Relaxed crystal structures

Pb2BrF3 (C2/m), relaxed in r2SCAN:
{"group": "C2/m", "cell": {"a": 16.727, "b": 4.313, "c": 7.861, "beta": 119.79}, "sites": [["Pb", "4i", 0.0211, 0, 0.2736], ["Pb", "4i", 0.2953, 0, 0.765], ["Br", "4i", 0.3572, 0, 0.2588], ["F", "4i", 0.0908, 0, 0.05], ["F", "4i", 0.1933, 0, 0.4205], ["F", "4i", 0.4387, 0, 0.7748]]}

LuBr2F (Immm), relaxed in r2SCAN:
{"group": "Immm", "cell": {"a": 4.242, "b": 3.991, "c": 13.482}, "sites": [["Lu", "2a", 0, 0, 0], ["F", "2b", 0.5, 0, 0], ["Br", "4j", 0, 0.5, 0.141]]}

Mg3Br5F (P31m), relaxed in r2SCAN:
{"group": "P31m", "cell": {"a": 6.442, "c": 6.627}, "sites": [["Mg", "3c", 0.3055, 0, 0], ["F", "1a", 0, 0, 0.1025], ["Br", "2b", "1/3", "2/3", 0.2294], ["Br", "3c", 0.6563, 0, 0.766]]}

AlBr2F (Cmc21), relaxed in r2SCAN:
{"group": "Cmc2_1", "cell": {"a": 14.306, "b": 7.732, "c": 5.026}, "sites": [["Al", "4a", 0, 0.1504, 0.3], ["F", "4a", 0, 0.047, -0.0148], ["Br", "8b", 0.1372, 0.2778, 0.3703]]}

PbSeF6 (R-3), relaxed in r2SCAN:
{"group": "R-3", "cell": {"a": 7.223, "c": 7.108}, "sites": [["Pb", "3b", 0, 0, 0.5], ["Se", "3a", 0, 0, 0], ["F", "18f", 0.1666, -0.0702, 0.1702]]}

Be2Br3F (P-31m), relaxed in r2SCAN:
{"group": "P-31m", "cell": {"a": 6.329, "c": 8.335}, "sites": [["Be", "4h", "1/3", "2/3", 0.1834], ["F", "2c", "1/3", "2/3", 0], ["Br", "6k", 0.3497, 0, 0.2776]]}

Be2Br3F (P-31m), relaxed in PBEsol:
{"group": "P-31m", "cell": {"a": 6.269, "c": 8.492}, "sites": [["Be", "4h", "1/3", "2/3", 0.1806], ["F", "2c", "1/3", "2/3", 0], ["Br", "6k", 0.349, 0, 0.275]]}
